Relaxed surfaces of DySn4Li3Pd8 (P4/mmm)

Miller indices refer to the conventional cell with roughly a = 4.5 Å, c = 12.9 Å. A slab's termination, or an adsorbate's site, needn't be the most stable one. Unless it was free, the lattice is the bulk crystal's, which may come from another functional.

A (114) slab with O added as an adsorbate (4 Dy, 12 Li, 1 O, 32 Pd and 16 Sn atoms), relaxed in RPBE with the first 32 atoms held:
65
Lattice="6.5781 0 0 0 18.4572 0 0 0 22.5436" pbc="T T F"
Dy 0 9.207 6.334
Sn 3.289 4.327 6.396
Sn 3.289 9.087 6.408
Li 0 4.349 6.513
Pd 1.718 6.726 6.535
Pd 4.86 6.726 6.535
Sn 3.289 13.744 6.514
Li 0 13.686 6.599
Li 0 18.245 6.61
Sn 3.289 18.252 6.571
Pd 1.844 11.42 6.832
Pd 4.734 11.42 6.832
Pd 1.836 2.062 6.872
Pd 4.742 2.062 6.872
Pd 1.812 15.983 6.876
Pd 4.766 15.983 6.876
Pd 1.627 4.352 8.742
Pd 4.951 4.352 8.742
Sn 0 1.973 8.85
Sn 0 6.777 8.775
Pd 1.635 9.16 8.788
Pd 4.943 9.16 8.788
Dy 3.289 6.732 8.852
Sn 0 11.475 8.873
Pd 1.705 13.677 8.869
Pd 4.873 13.677 8.869
Sn 0 15.936 8.883
Pd 1.684 18.206 8.89
Pd 4.894 18.206 8.89
Li 3.289 11.364 9.026
Li 3.289 15.935 9.029
Li 3.289 2.094 9.072
Li 0 8.852 11.024
Li 0 13.65 11.006
Li 0 18.242 11.035
Sn 3.289 4.306 11.073
Sn 3.289 9.117 11.216
Pd 1.591 11.35 11.157
Pd 4.987 11.35 11.157
Sn 3.289 13.623 11.158
Pd 1.609 15.919 11.16
Pd 4.969 15.919 11.16
Sn 3.289 18.155 11.184
Pd 1.672 2.024 11.25
Pd 4.906 2.024 11.25
Dy 0 4.504 11.275
Pd 1.894 6.675 11.701
Pd 4.684 6.675 11.701
Pd 1.47 13.639 13.148
Pd 5.108 13.639 13.148
Pd 1.467 9.145 13.222
Pd 5.111 9.145 13.222
Pd 1.474 18.168 13.207
Pd 5.104 18.168 13.207
Li 3.289 11.399 13.43
Li 3.289 15.903 13.44
Sn 0 11.385 13.497
Sn 0 15.892 13.495
Sn 0 1.973 13.611
Sn 0 6.921 13.734
Pd 1.294 4.449 13.754
Pd 5.284 4.449 13.754
Dy 3.289 2.191 13.86
Li 3.289 6.108 14.118
O 3.289 4.186 14.516

A (114) slab with O added as an adsorbate (4 Dy, 12 Li, 1 O, 32 Pd and 16 Sn atoms), relaxed in RPBE with the first 32 atoms held:
65
Lattice="6.5781 0 0 0 18.4572 0 0 0 22.5436" pbc="T T F"
Dy 0 9.207 6.334
Sn 3.289 4.327 6.396
Sn 3.289 9.087 6.408
Li 0 4.349 6.513
Pd 1.718 6.726 6.535
Pd 4.86 6.726 6.535
Sn 3.289 13.744 6.514
Li 0 13.686 6.599
Li 0 18.245 6.61
Sn 3.289 18.252 6.571
Pd 1.844 11.42 6.832
Pd 4.734 11.42 6.832
Pd 1.836 2.062 6.872
Pd 4.742 2.062 6.872
Pd 1.812 15.983 6.876
Pd 4.766 15.983 6.876
Pd 1.627 4.352 8.742
Pd 4.951 4.352 8.742
Sn 0 1.973 8.85
Sn 0 6.777 8.775
Pd 1.635 9.16 8.788
Pd 4.943 9.16 8.788
Dy 3.289 6.732 8.852
Sn 0 11.475 8.873
Pd 1.705 13.677 8.869
Pd 4.873 13.677 8.869
Sn 0 15.936 8.883
Pd 1.684 18.206 8.89
Pd 4.894 18.206 8.89
Li 3.289 11.364 9.026
Li 3.289 15.935 9.029
Li 3.289 2.094 9.072
Li 0.029 8.977 10.971
Li 0.001 13.662 11.015
Li 6.552 18.205 11.007
Pd 4.945 2.003 11.19
Sn 3.32 4.319 11.249
Dy 0.061 4.443 11.211
Sn 3.286 9.171 11.189
Pd 1.597 11.387 11.153
Pd 4.981 11.388 11.156
Sn 3.29 13.645 11.165
Pd 1.604 15.905 11.157
Pd 4.982 15.917 11.174
Sn 3.299 18.147 11.182
Pd 1.606 1.965 11.281
Pd 4.882 6.761 11.332
Pd 1.827 6.748 11.484
Pd 5.138 9.119 13.146
Pd 1.416 18.157 13.142
Pd 1.461 9.135 13.185
Pd 1.48 13.633 13.163
Pd 5.106 13.639 13.165
Pd 5.105 18.143 13.226
Li 3.298 11.379 13.433
Li 3.284 15.923 13.448
Pd 5.063 4.42 13.465
Pd 1.646 4.68 13.537
Sn 6.577 11.383 13.489
Sn 0.006 15.868 13.534
Sn 6.557 2.021 13.709
Li 3.382 6.913 13.661
Sn 6.57 6.877 13.655
Dy 3.247 2.02 13.841
O 1.625 2.826 14.857

A (114) slab with CO added as an adsorbate (1 C, 4 Dy, 12 Li, 1 O, 32 Pd and 16 Sn atoms), relaxed in RPBE with the first 32 atoms held:
66
Lattice="6.5781 0 0 0 18.4572 0 0 0 22.5436" pbc="T T F"
Dy 0 9.207 6.334
Sn 3.289 4.327 6.396
Sn 3.289 9.087 6.408
Li 0 4.349 6.513
Pd 1.718 6.726 6.535
Pd 4.86 6.726 6.535
Sn 3.289 13.744 6.514
Li 0 13.686 6.599
Li 0 18.245 6.61
Sn 3.289 18.252 6.571
Pd 1.844 11.42 6.832
Pd 4.734 11.42 6.832
Pd 1.836 2.062 6.872
Pd 4.742 2.062 6.872
Pd 1.812 15.983 6.876
Pd 4.766 15.983 6.876
Pd 1.627 4.352 8.742
Pd 4.951 4.352 8.742
Sn 0 1.973 8.85
Sn 0 6.777 8.775
Pd 1.635 9.16 8.788
Pd 4.943 9.16 8.788
Dy 3.289 6.732 8.852
Sn 0 11.475 8.873
Pd 1.705 13.677 8.869
Pd 4.873 13.677 8.869
Sn 0 15.936 8.883
Pd 1.684 18.206 8.89
Pd 4.894 18.206 8.89
Li 3.289 11.364 9.026
Li 3.289 15.935 9.029
Li 3.289 2.094 9.072
Li 0 9.071 10.959
Li 0 18.213 11.014
Sn 3.289 13.659 11.101
Dy 0 4.402 11.192
Sn 3.289 9.178 11.203
Pd 1.62 11.437 11.165
Pd 4.958 11.437 11.165
Li 0 13.646 11.154
Pd 1.59 15.876 11.182
Pd 4.988 15.876 11.182
Sn 3.289 18.102 11.18
Pd 1.661 1.97 11.26
Pd 4.917 1.97 11.26
Sn 3.289 4.369 11.286
Pd 1.65 6.795 11.286
Pd 4.928 6.795 11.286
Pd 1.432 9.099 13.152
Pd 5.146 9.099 13.152
Pd 1.434 18.147 13.204
Pd 5.145 18.147 13.204
Sn 0 11.423 13.438
Pd 1.797 13.618 13.428
Pd 4.781 13.618 13.428
Pd 1.559 4.398 13.513
Pd 5.019 4.398 13.513
Li 3.289 6.808 13.516
Li 3.289 11.222 13.503
Sn 0 15.773 13.499
Li 3.289 16.013 13.509
Sn 0 2.025 13.639
Sn 0 6.816 13.645
Dy 3.289 1.92 13.709
C 3.289 13.628 14.876
O 3.289 13.622 16.056

A (114) slab with CO added as an adsorbate (1 C, 4 Dy, 12 Li, 1 O, 32 Pd and 16 Sn atoms), relaxed in RPBE with the first 32 atoms held:
66
Lattice="6.5781 0 0 0 18.4572 0 0 0 22.5436" pbc="T T F"
Dy 0 9.207 6.334
Sn 3.289 4.327 6.396
Sn 3.289 9.087 6.408
Li 0 4.349 6.513
Pd 1.718 6.726 6.535
Pd 4.86 6.726 6.535
Sn 3.289 13.744 6.514
Li 0 13.686 6.599
Li 0 18.245 6.61
Sn 3.289 18.252 6.571
Pd 1.844 11.42 6.832
Pd 4.734 11.42 6.832
Pd 1.836 2.062 6.872
Pd 4.742 2.062 6.872
Pd 1.812 15.983 6.876
Pd 4.766 15.983 6.876
Pd 1.627 4.352 8.742
Pd 4.951 4.352 8.742
Sn 0 1.973 8.85
Sn 0 6.777 8.775
Pd 1.635 9.16 8.788
Pd 4.943 9.16 8.788
Dy 3.289 6.732 8.852
Sn 0 11.475 8.873
Pd 1.705 13.677 8.869
Pd 4.873 13.677 8.869
Sn 0 15.936 8.883
Pd 1.684 18.206 8.89
Pd 4.894 18.206 8.89
Li 3.289 11.364 9.026
Li 3.289 15.935 9.029
Li 3.289 2.094 9.072
Li 0.057 8.923 10.989
Li 0 13.654 11.014
Li 0.007 18.242 11.014
Sn 3.329 4.323 11.237
Dy 0.072 4.48 11.21
Sn 3.269 9.144 11.203
Pd 1.6 11.375 11.155
Pd 4.98 11.36 11.159
Sn 3.295 13.643 11.166
Pd 1.602 15.927 11.172
Pd 4.988 15.926 11.175
Sn 3.302 18.143 11.171
Pd 1.665 2.012 11.269
Pd 4.951 2.019 11.252
Pd 4.865 6.757 11.374
Pd 1.926 6.68 11.659
Pd 1.465 9.118 13.219
Pd 5.135 9.1 13.16
Pd 1.479 13.627 13.161
Pd 5.11 13.626 13.164
Pd 1.462 18.188 13.205
Pd 5.144 18.191 13.204
Li 3.299 11.37 13.432
Li 3.298 15.912 13.443
Pd 5.076 4.405 13.479
Sn 0.001 11.368 13.485
Sn 0.007 15.868 13.52
Sn 0.019 2.063 13.612
Dy 3.313 1.956 13.717
Sn 0.007 6.846 13.658
Li 3.417 6.845 13.799
Pd 1.722 4.48 13.883
C 2.437 4.518 15.677
O 2.686 4.605 16.809

A (114) slab with CO added as an adsorbate (1 C, 4 Dy, 12 Li, 1 O, 32 Pd and 16 Sn atoms), relaxed in RPBE with the first 32 atoms held:
66
Lattice="6.5781 0 0 0 18.4572 0 0 0 22.5436" pbc="T T F"
Dy 0 9.207 6.334
Sn 3.289 4.327 6.396
Sn 3.289 9.087 6.408
Li 0 4.349 6.513
Pd 1.718 6.726 6.535
Pd 4.86 6.726 6.535
Sn 3.289 13.744 6.514
Li 0 13.686 6.599
Li 0 18.245 6.61
Sn 3.289 18.252 6.571
Pd 1.844 11.42 6.832
Pd 4.734 11.42 6.832
Pd 1.836 2.062 6.872
Pd 4.742 2.062 6.872
Pd 1.812 15.983 6.876
Pd 4.766 15.983 6.876
Pd 1.627 4.352 8.742
Pd 4.951 4.352 8.742
Sn 0 1.973 8.85
Sn 0 6.777 8.775
Pd 1.635 9.16 8.788
Pd 4.943 9.16 8.788
Dy 3.289 6.732 8.852
Sn 0 11.475 8.873
Pd 1.705 13.677 8.869
Pd 4.873 13.677 8.869
Sn 0 15.936 8.883
Pd 1.684 18.206 8.89
Pd 4.894 18.206 8.89
Li 3.289 11.364 9.026
Li 3.289 15.935 9.029
Li 3.289 2.094 9.072
Li 0.001 8.875 11.01
Li 0 13.655 11.01
Li 0 18.247 11.025
Sn 3.29 4.314 11.218
Dy 0.001 4.513 11.195
Sn 3.289 9.134 11.209
Pd 1.594 11.362 11.159
Pd 4.984 11.362 11.158
Sn 3.289 13.642 11.161
Pd 1.604 15.933 11.168
Pd 4.974 15.933 11.168
Sn 3.289 18.161 11.177
Pd 1.638 2.026 11.256
Pd 4.94 2.026 11.257
Pd 1.871 6.697 11.644
Pd 4.709 6.698 11.641
Pd 1.465 9.136 13.213
Pd 5.113 9.136 13.212
Pd 1.475 13.634 13.155
Pd 5.103 13.634 13.155
Pd 1.462 18.176 13.211
Pd 5.115 18.175 13.211
Li 3.289 11.392 13.433
Li 3.289 15.911 13.446
Sn 0 11.384 13.495
Sn 0 15.873 13.51
Sn 6.577 2.002 13.627
Dy 3.289 2.02 13.743
Pd 1.454 4.413 13.661
Pd 5.119 4.413 13.654
Sn 6.577 6.892 13.69
Li 3.289 6.859 14.051
C 3.289 4.368 14.818
O 3.289 5.294 15.6

A (114) slab (4 Dy, 12 Li, 32 Pd and 16 Sn atoms), relaxed in RPBE with the first 32 atoms held:
64
Lattice="6.5781 0 0 0 18.4572 0 0 0 22.5436" pbc="T T F"
Dy 0 9.207 6.334
Sn 3.289 4.327 6.396
Sn 3.289 9.087 6.408
Li 0 4.349 6.513
Pd 1.718 6.726 6.535
Pd 4.86 6.726 6.535
Sn 3.289 13.744 6.514
Li 0 13.686 6.599
Li 0 18.245 6.61
Sn 3.289 18.252 6.571
Pd 1.844 11.42 6.832
Pd 4.734 11.42 6.832
Pd 1.836 2.062 6.872
Pd 4.742 2.062 6.872
Pd 1.812 15.983 6.876
Pd 4.766 15.983 6.876
Pd 1.627 4.352 8.742
Pd 4.951 4.352 8.742
Sn 0 1.973 8.85
Sn 0 6.777 8.775
Pd 1.635 9.16 8.788
Pd 4.943 9.16 8.788
Dy 3.289 6.732 8.852
Sn 0 11.475 8.873
Pd 1.705 13.677 8.869
Pd 4.873 13.677 8.869
Sn 0 15.936 8.883
Pd 1.684 18.206 8.89
Pd 4.894 18.206 8.89
Li 3.289 11.364 9.026
Li 3.289 15.935 9.029
Li 3.289 2.094 9.072
Li 0 9.024 10.971
Li 0 13.646 11.016
Li 0 18.225 11.021
Dy 0 4.403 11.191
Sn 3.289 9.15 11.197
Pd 1.604 11.373 11.157
Pd 4.974 11.373 11.157
Sn 3.289 13.639 11.169
Pd 1.593 15.908 11.177
Pd 4.985 15.908 11.177
Sn 3.289 18.115 11.174
Pd 1.656 1.975 11.262
Pd 4.922 1.975 11.262
Sn 3.289 4.358 11.277
Pd 1.668 6.77 11.308
Pd 4.91 6.77 11.308
Pd 1.451 9.066 13.169
Pd 5.127 9.066 13.169
Pd 1.473 13.601 13.169
Pd 5.105 13.601 13.169
Pd 1.448 18.164 13.214
Pd 5.13 18.164 13.214
Li 3.289 11.337 13.435
Li 3.289 15.889 13.449
Pd 1.561 4.396 13.515
Pd 5.017 4.396 13.515
Li 3.289 6.778 13.538
Sn 0 11.333 13.478
Sn 0 15.843 13.529
Sn 0 2.033 13.644
Sn 0 6.801 13.65
Dy 3.289 1.935 13.715
